Relaxed surfaces of BaAg2Au3 (Cmcm)

Miller indices refer to the conventional cell with roughly a = 11.0 Å, b = 9.6 Å, c = 5.6 Å. A slab's termination, or an adsorbate's site, needn't be the most stable one. Unless it was free, the lattice is the bulk crystal's, which may come from another functional.

A (100) slab (16 Ag, 24 Au and 8 Ba atoms), relaxed in r2SCAN:
48
Lattice="5.5453 0 0 0 18.8529 0 0 0 26.6979" pbc="T T F"
Au 1.386 13.546 7.841
Au 4.159 14.734 7.841
Ba 4.159 11.52 8.139
Ba 1.386 16.759 8.139
Au 1.386 11.657 9.971
Au 4.159 16.622 9.971
Au 1.386 2.301 10.222
Au 4.159 7.125 10.222
Ag 0 14.14 10.402
Ag 2.773 14.14 10.402
Ag 0 4.713 10.473
Ag 2.773 4.713 10.473
Au 4.159 2.402 10.935
Au 1.386 7.025 10.935
Ag 0 9.453 10.931
Ag 2.773 9.453 10.931
Ag 0 18.826 10.931
Ag 2.772 18.826 10.931
Au 4.159 11.944 11.33
Au 1.386 16.336 11.33
Au 4.159 0.75 13.349
Ba 1.386 2.746 13.349
Ba 4.159 6.68 13.349
Au 1.386 8.676 13.349
Au 4.159 10.03 13.349
Ba 1.386 12.166 13.349
Ba 4.159 16.114 13.349
Au 1.386 18.249 13.349
Au 4.159 11.944 15.368
Au 1.386 16.336 15.368
Au 4.159 2.402 15.763
Au 1.386 7.025 15.763
Ag 0 9.453 15.767
Ag 2.773 9.453 15.767
Ag 0 18.826 15.767
Ag 2.772 18.826 15.767
Ag 0 4.713 16.225
Ag 2.773 4.713 16.225
Ag 0 14.14 16.295
Ag 2.773 14.14 16.295
Au 1.386 2.301 16.476
Au 4.159 7.125 16.476
Au 1.386 11.657 16.726
Au 4.159 16.622 16.726
Ba 4.159 11.52 18.559
Ba 1.386 16.759 18.559
Au 1.386 13.546 18.857
Au 4.159 14.734 18.857
